Relaxed structures from a DFT study of O on Si's site at the antiphase boundary on (110) in SiC (F-43m)

They can include metastable forms and reference structures, such as a clean host or a free molecule. Learned potentials proposed many of the starting structures, and made any amorphous part.

A guest at one site (C176OSi175), relaxed in r2SCAN:
352
Lattice="6.1609 -8.7129 0 6.1609 8.7129 0 0 0 34.0665" pbc="T T T"
Si 4.62 -6.333 0.672
Si 7.701 -6.332 0.672
C 6.16 -5.243 0.679
Si 1.54 -1.976 0.672
Si 4.62 -1.976 0.673
Si 7.701 -1.976 0.673
Si 10.781 -1.976 0.672
C 3.08 -0.887 0.679
C 6.16 -0.887 0.679
C 9.241 -0.887 0.679
Si 4.62 2.38 0.673
Si 7.701 2.38 0.672
C 3.08 3.47 0.679
C 6.16 3.47 0.679
C 9.241 3.47 0.679
C 6.16 7.826 0.679
Si 6.158 -8.51 2.222
Si 3.077 -4.154 2.222
Si 6.158 -4.154 2.223
Si 9.238 -4.154 2.223
C 4.618 -3.066 2.206
C 7.698 -3.066 2.207
Si 3.077 0.203 2.223
Si 6.158 0.203 2.223
Si 9.238 0.203 2.223
C 1.537 1.291 2.206
C 4.618 1.291 2.207
C 7.698 1.291 2.206
C 10.778 1.29 2.205
Si 6.158 4.559 2.223
C 4.618 5.647 2.206
C 7.698 5.647 2.206
Si 4.615 -6.335 3.738
Si 7.696 -6.335 3.739
Si 1.535 -1.979 3.738
Si 4.615 -1.979 3.739
Si 7.695 -1.979 3.74
Si 10.776 -1.979 3.739
Si 4.615 2.378 3.74
Si 7.696 2.377 3.739
C 6.155 -5.249 3.775
C 3.075 -0.892 3.775
C 6.155 -0.892 3.776
C 9.236 -0.892 3.775
C 3.075 3.464 3.775
C 6.155 3.464 3.775
C 9.236 3.464 3.774
C 6.155 7.821 3.774
C 10.773 1.284 5.25
Si 6.153 -8.51 5.325
Si 3.072 -4.154 5.326
Si 6.152 -4.154 5.327
Si 9.233 -4.154 5.328
C 4.613 -3.072 5.252
C 7.693 -3.073 5.254
Si 3.073 0.203 5.327
Si 6.153 0.203 5.328
Si 9.233 0.202 5.326
C 1.532 1.284 5.252
C 4.613 1.285 5.253
C 7.693 1.284 5.252
Si 6.153 4.559 5.327
C 4.613 5.64 5.252
C 7.693 5.641 5.251
Si 4.609 -6.35 6.773
Si 7.691 -6.349 6.777
Si 1.53 -1.992 6.775
Si 4.611 -1.992 6.777
Si 7.69 -1.994 6.779
Si 10.771 -1.993 6.776
Si 4.611 2.364 6.778
Si 7.691 2.364 6.777
C 6.15 -5.256 6.906
C 3.07 -0.899 6.906
C 6.151 -0.899 6.909
C 9.23 -0.901 6.906
C 3.07 3.457 6.909
C 6.151 3.458 6.907
C 9.231 3.458 6.905
C 6.15 7.814 6.904
C 6.146 -4.572 8.393
C 3.068 -0.212 8.393
C 6.148 -0.214 8.397
C 9.226 -0.217 8.394
C 3.067 4.143 8.396
C 6.148 4.143 8.394
C 9.228 4.144 8.391
C 6.147 8.5 8.39
Si 4.607 -3.476 8.523
Si 7.686 -3.478 8.528
Si 1.527 0.88 8.522
Si 4.609 0.881 8.525
Si 7.687 0.88 8.524
Si 10.765 0.877 8.515
Si 4.607 5.236 8.523
Si 7.688 5.238 8.521
Si 6.143 -5.677 9.969
C 4.606 -2.396 10.048
Si 3.067 -1.313 9.972
Si 6.146 -1.316 9.978
Si 9.221 -1.321 9.974
C 1.525 1.959 10.047
C 7.686 1.959 10.05
C 10.761 1.955 10.038
Si 3.066 3.042 9.977
Si 6.147 3.043 9.975
Si 9.224 3.042 9.969
C 4.605 6.316 10.048
C 7.686 6.32 10.044
Si 6.145 7.398 9.969
C 7.683 -2.403 10.057
C 4.608 1.96 10.051
C 6.141 -4.581 11.523
C 3.067 -0.217 11.524
C 6.146 -0.223 11.534
C 9.212 -0.236 11.529
Si 10.753 0.855 11.543
C 3.065 4.136 11.531
C 6.145 4.142 11.525
C 9.223 4.142 11.519
C 6.141 8.496 11.518
Si 4.605 -3.49 11.559
Si 7.68 -3.5 11.571
Si 1.524 0.867 11.559
Si 4.607 0.869 11.566
Si 7.682 0.866 11.564
Si 4.604 5.226 11.562
Si 7.684 5.231 11.558
Si 6.128 -5.699 13.052
C 4.608 -2.404 13.092
C 7.657 -2.446 13.13
Si 3.07 -1.311 13.074
Si 6.145 -1.319 13.09
Si 9.211 -1.332 13.09
C 10.751 1.948 13.057
C 1.523 1.956 13.093
C 4.607 1.961 13.099
C 7.684 1.962 13.093
Si 3.064 3.045 13.086
Si 6.144 3.053 13.08
Si 9.218 3.053 13.068
C 4.602 6.315 13.096
C 7.681 6.326 13.086
Si 6.143 7.409 13.071
C 6.026 -4.674 14.641
Si 4.569 -3.475 14.634
C 3.089 -0.228 14.612
C 6.161 -0.217 14.626
C 9.232 -0.214 14.617
Si 1.544 0.867 14.622
Si 4.621 0.875 14.635
Si 7.696 0.879 14.628
Si 10.775 0.873 14.581
C 3.064 4.132 14.636
C 6.143 4.15 14.622
C 9.198 4.163 14.605
Si 4.602 5.235 14.634
Si 7.672 5.25 14.623
C 6.154 8.507 14.612
Si 7.654 -3.55 14.693
O 5.837 -5.661 15.826
C 10.805 2.078 16.033
Si 9.224 3.099 16.147
C 4.622 -2.39 16.17
C 7.704 -2.395 16.179
Si 3.085 -1.295 16.172
Si 6.166 -1.303 16.174
Si 9.249 -1.293 16.162
C 1.762 1.823 16.174
C 4.655 1.967 16.172
C 7.715 1.977 16.161
Si 3.111 3.06 16.182
Si 6.174 3.065 16.168
C 4.624 6.332 16.166
C 7.699 6.336 16.164
Si 6.163 7.428 16.163
Si 4.627 -3.456 17.718
Si 7.738 -3.453 17.727
C 3.112 -0.218 17.729
C 6.187 -0.204 17.714
C 9.29 -0.154 17.676
Si 1.571 0.879 17.727
Si 4.644 0.883 17.711
Si 7.724 0.898 17.699
Si 10.853 0.964 17.66
C 3.104 4.158 17.719
C 6.177 4.159 17.712
C 9.253 4.164 17.705
Si 4.638 5.25 17.708
Si 7.711 5.254 17.706
C 6.182 8.529 17.702
C 6.187 -4.403 17.939
Si 9.284 -1.255 19.248
C 4.641 1.977 19.243
C 7.722 1.982 19.237
C 10.81 1.996 19.228
C 4.644 6.346 19.237
C 7.717 6.342 19.24
Si 6.192 -5.643 19.288
C 4.636 -2.365 19.26
C 7.748 -2.343 19.253
Si 3.101 -1.289 19.274
Si 6.186 -1.286 19.263
C 1.563 1.977 19.252
Si 3.101 3.067 19.262
Si 6.179 3.068 19.257
Si 9.262 3.074 19.251
Si 6.179 7.435 19.254
C 6.189 -4.543 20.843
Si 4.645 -3.462 20.783
Si 7.729 -3.452 20.78
C 3.098 -0.192 20.821
C 6.183 -0.191 20.815
C 9.269 -0.18 20.809
Si 1.562 0.894 20.784
Si 4.64 0.892 20.779
Si 7.722 0.897 20.774
Si 10.807 0.902 20.767
C 3.102 4.164 20.812
C 6.179 4.163 20.808
C 9.262 4.164 20.807
Si 4.64 5.253 20.772
Si 7.719 5.251 20.773
C 6.181 8.523 20.809
C 4.64 -2.371 22.297
C 7.724 -2.365 22.295
C 1.56 1.985 22.297
C 4.639 1.985 22.291
C 7.72 1.987 22.288
C 10.804 1.989 22.286
C 4.639 6.343 22.287
C 7.719 6.34 22.288
Si 6.184 -5.643 22.38
Si 3.099 -1.291 22.369
Si 6.18 -1.289 22.366
Si 9.263 -1.284 22.361
Si 3.099 3.068 22.365
Si 6.179 3.067 22.362
Si 9.261 3.068 22.361
Si 6.179 7.423 22.362
Si 4.638 -3.454 23.818
Si 7.72 -3.452 23.817
Si 1.558 0.902 23.818
Si 4.637 0.902 23.815
Si 7.718 0.904 23.812
Si 10.8 0.905 23.81
Si 4.638 5.26 23.812
Si 7.718 5.259 23.813
C 3.097 -0.192 23.949
C 6.178 -0.19 23.946
C 9.26 -0.187 23.943
C 3.098 4.166 23.945
C 6.177 4.166 23.943
C 9.258 4.165 23.943
C 6.178 8.522 23.943
C 6.179 -4.547 23.956
C 6.176 -5.236 25.438
C 3.095 -0.881 25.433
C 6.175 -0.88 25.431
C 9.256 -0.879 25.429
C 3.094 3.476 25.431
C 6.175 3.476 25.429
C 9.256 3.476 25.429
C 6.175 7.833 25.429
Si 4.636 -6.33 25.561
Si 7.715 -6.331 25.564
Si 1.554 -1.975 25.56
Si 4.634 -1.974 25.563
Si 7.716 -1.973 25.562
Si 10.795 -1.973 25.559
Si 4.634 2.382 25.561
Si 7.715 2.383 25.56
Si 6.173 -8.495 27.01
Si 3.092 -4.139 27.01
Si 6.173 -4.138 27.014
Si 9.253 -4.139 27.011
Si 3.092 0.217 27.012
Si 6.173 0.218 27.011
Si 9.253 0.218 27.01
Si 6.172 4.574 27.01
C 4.633 -3.057 27.087
C 7.713 -3.056 27.086
C 1.552 1.299 27.087
C 4.632 1.299 27.085
C 7.713 1.299 27.084
C 10.793 1.299 27.084
C 4.632 5.656 27.083
C 7.713 5.655 27.084
Si 4.63 -6.324 28.598
Si 7.71 -6.324 28.599
C 6.17 -5.237 28.565
Si 1.549 -1.968 28.598
Si 4.63 -1.968 28.599
Si 7.711 -1.967 28.599
Si 10.791 -1.968 28.597
C 3.09 -0.881 28.563
C 6.17 -0.88 28.563
C 9.251 -0.88 28.562
Si 4.63 2.389 28.598
Si 7.71 2.389 28.598
C 3.09 3.476 28.562
C 6.17 3.476 28.562
C 9.251 3.476 28.562
C 6.17 7.832 28.562
Si 6.168 -8.503 30.114
Si 3.087 -4.146 30.114
Si 6.168 -4.146 30.116
Si 9.248 -4.146 30.115
C 4.628 -3.058 30.132
C 7.708 -3.058 30.131
Si 3.087 0.21 30.115
Si 6.168 0.21 30.115
Si 9.248 0.21 30.114
C 1.547 1.298 30.132
C 4.627 1.298 30.131
C 7.708 1.298 30.131
C 10.788 1.298 30.131
Si 6.168 4.567 30.114
C 4.627 5.655 30.13
C 7.708 5.654 30.131
Si 4.625 -6.329 31.665
Si 7.705 -6.329 31.666
C 6.165 -5.239 31.659
Si 1.545 -1.972 31.665
Si 4.625 -1.972 31.666
Si 7.705 -1.972 31.665
Si 10.786 -1.972 31.665
C 3.085 -0.883 31.658
C 6.165 -0.883 31.658
C 9.246 -0.883 31.658
Si 4.625 2.384 31.665
Si 7.705 2.384 31.665
C 3.085 3.474 31.658
C 6.165 3.474 31.658
C 9.246 3.474 31.658
C 6.165 7.83 31.658
Si 6.163 -8.507 33.202
Si 3.082 -4.151 33.202
Si 6.163 -4.151 33.202
Si 9.243 -4.151 33.202
C 4.623 -3.062 33.202
C 7.703 -3.062 33.202
Si 3.082 0.205 33.202
Si 6.163 0.206 33.202
Si 9.243 0.205 33.202
C 1.542 1.294 33.202
C 4.623 1.294 33.202
C 7.703 1.294 33.202
C 10.783 1.294 33.201
Si 6.163 4.562 33.202
C 4.623 5.651 33.202
C 7.703 5.65 33.201

A guest at one site (C176OSi175), relaxed in r2SCAN:
352
Lattice="6.1609 -8.7129 0 6.1609 8.7129 0 0 0 34.0665" pbc="T T T"
Si 4.623 -6.328 0.672
Si 7.703 -6.328 0.671
C 6.163 -5.238 0.678
Si 1.542 -1.971 0.672
Si 4.623 -1.971 0.671
Si 7.703 -1.971 0.671
Si 10.784 -1.971 0.672
C 3.082 -0.882 0.678
C 6.163 -0.882 0.678
C 9.243 -0.882 0.679
Si 4.623 2.385 0.672
Si 7.703 2.385 0.672
C 3.082 3.475 0.679
C 6.163 3.475 0.679
C 9.243 3.475 0.679
C 6.163 7.831 0.679
Si 6.165 -8.502 2.223
Si 3.085 -4.145 2.222
Si 6.165 -4.145 2.221
Si 9.246 -4.145 2.222
C 4.625 -3.057 2.205
C 7.706 -3.057 2.205
Si 3.085 0.211 2.222
Si 6.165 0.211 2.222
Si 9.246 0.211 2.223
C 1.545 1.299 2.205
C 4.625 1.299 2.206
C 7.706 1.299 2.206
C 10.786 1.299 2.206
Si 6.165 4.568 2.223
C 4.625 5.656 2.206
C 7.706 5.655 2.206
Si 4.628 -6.323 3.739
Si 7.708 -6.323 3.737
Si 1.547 -1.967 3.739
Si 4.628 -1.967 3.737
Si 7.708 -1.966 3.738
Si 10.788 -1.967 3.739
Si 4.628 2.39 3.739
Si 7.708 2.39 3.739
C 6.168 -5.236 3.772
C 3.087 -0.88 3.773
C 6.168 -0.879 3.774
C 9.248 -0.879 3.775
C 3.087 3.477 3.774
C 6.168 3.477 3.775
C 9.248 3.477 3.775
C 6.168 7.833 3.775
C 4.63 -3.056 5.25
Si 6.171 -8.494 5.327
Si 3.09 -4.138 5.327
Si 6.171 -4.137 5.322
Si 9.251 -4.138 5.326
C 7.711 -3.055 5.251
Si 3.09 0.218 5.325
Si 6.17 0.219 5.326
Si 9.251 0.219 5.327
C 1.55 1.3 5.25
C 4.63 1.3 5.252
C 7.71 1.3 5.253
C 10.791 1.3 5.253
Si 6.17 4.575 5.327
C 4.63 5.657 5.253
C 7.71 5.656 5.253
Si 4.633 -6.329 6.776
Si 7.712 -6.33 6.773
Si 1.552 -1.973 6.777
Si 4.632 -1.973 6.774
Si 7.713 -1.972 6.775
Si 10.793 -1.972 6.778
Si 4.632 2.383 6.776
Si 7.713 2.384 6.777
C 6.174 -5.235 6.899
C 3.092 -0.88 6.904
C 6.173 -0.879 6.906
C 9.254 -0.878 6.908
C 3.092 3.477 6.906
C 6.172 3.477 6.908
C 9.254 3.477 6.908
C 6.173 7.834 6.908
C 6.177 -4.546 8.38
C 3.095 -0.191 8.388
C 6.176 -0.189 8.391
C 9.258 -0.186 8.394
C 3.095 4.167 8.392
C 6.175 4.167 8.394
C 9.256 4.166 8.394
C 6.175 8.523 8.394
Si 4.636 -3.453 8.518
Si 7.717 -3.451 8.52
Si 1.556 0.903 8.519
Si 4.635 0.903 8.522
Si 7.716 0.905 8.524
Si 10.798 0.906 8.527
Si 4.635 5.261 8.525
Si 7.716 5.26 8.524
Si 6.181 -5.642 9.957
C 4.638 -2.37 10.04
C 7.722 -2.364 10.042
Si 3.097 -1.29 9.968
Si 6.178 -1.287 9.971
Si 9.261 -1.283 9.976
C 1.558 1.986 10.04
C 4.637 1.986 10.046
C 7.718 1.988 10.049
Si 3.097 3.069 9.972
Si 6.176 3.068 9.974
Si 9.259 3.069 9.976
C 4.637 6.344 10.05
C 7.717 6.342 10.049
Si 6.177 7.425 9.975
C 10.801 1.991 10.051
C 6.187 -4.542 11.494
C 3.096 -0.191 11.516
C 6.18 -0.19 11.522
C 9.267 -0.179 11.528
C 3.1 4.165 11.525
C 6.177 4.164 11.528
C 9.26 4.165 11.53
C 6.179 8.524 11.527
Si 4.643 -3.461 11.554
Si 7.727 -3.451 11.557
Si 1.559 0.895 11.553
Si 4.638 0.893 11.558
Si 7.72 0.898 11.563
Si 10.804 0.903 11.569
Si 4.638 5.255 11.565
Si 7.717 5.252 11.564
Si 6.19 -5.641 13.048
C 4.634 -2.363 13.077
C 7.745 -2.342 13.084
Si 3.099 -1.288 13.063
Si 6.183 -1.284 13.073
Si 9.281 -1.254 13.089
C 1.561 1.979 13.085
C 4.639 1.978 13.094
C 7.72 1.984 13.1
C 10.808 1.997 13.108
Si 3.099 3.068 13.075
Si 6.177 3.069 13.08
Si 9.26 3.076 13.086
C 4.642 6.347 13.1
C 7.714 6.343 13.097
Si 6.176 7.437 13.083
C 6.185 -4.402 14.398
Si 4.625 -3.455 14.619
Si 7.736 -3.452 14.609
C 3.109 -0.217 14.608
C 6.185 -0.202 14.623
Si 1.568 0.88 14.61
Si 4.641 0.884 14.626
Si 7.722 0.899 14.638
C 3.102 4.159 14.618
C 6.175 4.16 14.625
C 9.25 4.165 14.632
Si 4.636 5.251 14.629
Si 7.709 5.255 14.631
C 6.179 8.53 14.635
C 9.287 -0.153 14.66
Si 10.851 0.965 14.677
C 4.619 -2.389 16.167
C 7.701 -2.393 16.158
Si 3.083 -1.294 16.165
Si 6.163 -1.301 16.163
Si 9.246 -1.292 16.175
C 1.76 1.824 16.163
C 4.653 1.968 16.164
C 7.713 1.978 16.176
Si 3.108 3.061 16.154
Si 6.172 3.066 16.168
Si 9.222 3.1 16.19
C 4.622 6.333 16.17
C 7.696 6.338 16.173
Si 6.16 7.429 16.174
C 10.802 2.079 16.304
O 5.834 -5.66 16.511
Si 7.652 -3.549 17.644
C 6.023 -4.673 17.696
Si 4.567 -3.474 17.702
C 3.087 -0.227 17.725
C 6.159 -0.215 17.711
C 9.23 -0.213 17.72
Si 1.541 0.868 17.715
Si 4.619 0.876 17.702
Si 7.694 0.881 17.708
C 3.062 4.133 17.701
C 6.141 4.151 17.715
C 9.196 4.164 17.732
Si 4.6 5.236 17.703
Si 7.67 5.251 17.714
C 6.152 8.508 17.725
Si 10.773 0.874 17.756
C 4.606 -2.403 19.244
C 7.654 -2.445 19.206
Si 6.142 -1.317 19.247
Si 9.209 -1.331 19.247
C 1.521 1.957 19.244
C 4.605 1.962 19.238
C 7.681 1.964 19.244
C 4.599 6.316 19.241
Si 6.126 -5.698 19.284
Si 3.068 -1.31 19.263
C 10.748 1.949 19.28
Si 3.061 3.046 19.251
Si 6.142 3.054 19.257
Si 9.216 3.054 19.269
C 7.679 6.327 19.251
Si 6.14 7.41 19.265
C 6.138 -4.58 20.814
Si 4.602 -3.489 20.777
Si 7.678 -3.499 20.766
C 3.064 -0.216 20.813
C 6.143 -0.222 20.803
C 9.209 -0.235 20.807
Si 1.522 0.868 20.778
Si 4.604 0.87 20.77
Si 7.679 0.867 20.773
Si 10.751 0.856 20.794
C 3.062 4.137 20.806
C 6.143 4.143 20.811
C 9.221 4.144 20.818
Si 4.601 5.227 20.774
Si 7.681 5.232 20.779
C 6.139 8.497 20.819
C 4.603 -2.395 22.289
C 7.681 -2.402 22.28
C 1.523 1.961 22.29
C 4.605 1.961 22.285
C 7.683 1.96 22.287
C 10.758 1.956 22.299
C 4.602 6.317 22.289
C 7.684 6.321 22.293
Si 6.141 -5.676 22.368
Si 3.064 -1.312 22.365
Si 6.144 -1.315 22.359
Si 9.219 -1.32 22.363
Si 3.064 3.043 22.36
Si 6.144 3.044 22.362
Si 9.222 3.043 22.368
Si 6.143 7.399 22.368
Si 4.605 -3.475 23.814
Si 7.684 -3.477 23.809
Si 1.525 0.881 23.815
Si 4.606 0.882 23.812
Si 7.685 0.881 23.813
Si 10.763 0.878 23.821
Si 4.605 5.237 23.813
Si 7.685 5.239 23.816
C 6.144 -4.571 23.944
C 3.066 -0.211 23.944
C 6.146 -0.213 23.94
C 9.224 -0.216 23.943
C 3.065 4.144 23.941
C 6.146 4.145 23.943
C 9.225 4.145 23.946
C 6.145 8.501 23.947
C 6.147 -5.255 25.431
C 3.068 -0.897 25.43
C 6.148 -0.898 25.428
C 9.228 -0.9 25.43
C 3.068 3.458 25.428
C 6.148 3.459 25.43
C 9.228 3.459 25.432
C 6.148 7.815 25.433
Si 4.607 -6.349 25.563
Si 7.688 -6.348 25.56
Si 1.528 -1.991 25.562
Si 4.608 -1.991 25.56
Si 7.688 -1.993 25.558
Si 10.769 -1.992 25.561
Si 4.609 2.365 25.559
Si 7.689 2.365 25.56
Si 6.15 -8.509 27.012
Si 3.07 -4.152 27.011
Si 6.15 -4.153 27.01
Si 9.231 -4.153 27.009
Si 3.07 0.204 27.01
Si 6.15 0.204 27.009
Si 9.23 0.203 27.01
Si 6.151 4.56 27.01
C 4.61 -3.071 27.085
C 7.69 -3.072 27.083
C 1.53 1.286 27.085
C 4.61 1.286 27.084
C 7.691 1.285 27.084
C 10.771 1.285 27.087
C 4.61 5.641 27.085
C 7.691 5.642 27.086
Si 4.612 -6.334 28.599
Si 7.693 -6.334 28.598
C 6.153 -5.248 28.562
Si 1.532 -1.978 28.598
Si 4.613 -1.978 28.597
Si 7.693 -1.978 28.597
Si 10.774 -1.978 28.598
C 3.073 -0.891 28.562
C 6.153 -0.891 28.561
C 9.233 -0.891 28.562
Si 4.613 2.379 28.597
Si 7.693 2.379 28.598
C 3.072 3.465 28.561
C 6.153 3.465 28.562
C 9.233 3.466 28.563
C 6.153 7.822 28.563
Si 6.155 -8.509 30.115
Si 3.075 -4.153 30.114
Si 6.155 -4.153 30.114
Si 9.236 -4.153 30.114
C 4.615 -3.065 30.131
C 7.696 -3.065 30.13
Si 3.075 0.204 30.114
Si 6.155 0.204 30.114
Si 9.236 0.204 30.114
C 1.535 1.292 30.131
C 4.615 1.292 30.13
C 7.696 1.292 30.131
C 10.776 1.291 30.132
Si 6.155 4.56 30.114
C 4.615 5.648 30.131
C 7.696 5.648 30.131
Si 4.618 -6.331 31.665
Si 7.698 -6.331 31.664
C 6.158 -5.242 31.658
Si 1.537 -1.975 31.665
Si 4.618 -1.975 31.664
Si 7.698 -1.975 31.664
Si 10.779 -1.975 31.665
C 3.077 -0.885 31.658
C 6.158 -0.885 31.657
C 9.238 -0.886 31.658
Si 4.618 2.381 31.664
Si 7.698 2.381 31.665
C 3.077 3.471 31.657
C 6.158 3.471 31.658
C 9.238 3.471 31.658
C 6.158 7.827 31.658
Si 6.16 -8.506 33.202
Si 3.08 -4.15 33.202
Si 6.16 -4.15 33.201
Si 9.241 -4.15 33.201
C 4.62 -3.061 33.201
C 7.701 -3.061 33.201
Si 3.08 0.207 33.201
Si 6.16 0.207 33.201
Si 9.241 0.206 33.202
C 1.54 1.295 33.201
C 4.62 1.295 33.201
C 7.701 1.295 33.202
C 10.781 1.295 33.202
Si 6.16 4.563 33.202
C 4.62 5.652 33.202
C 7.701 5.652 33.202
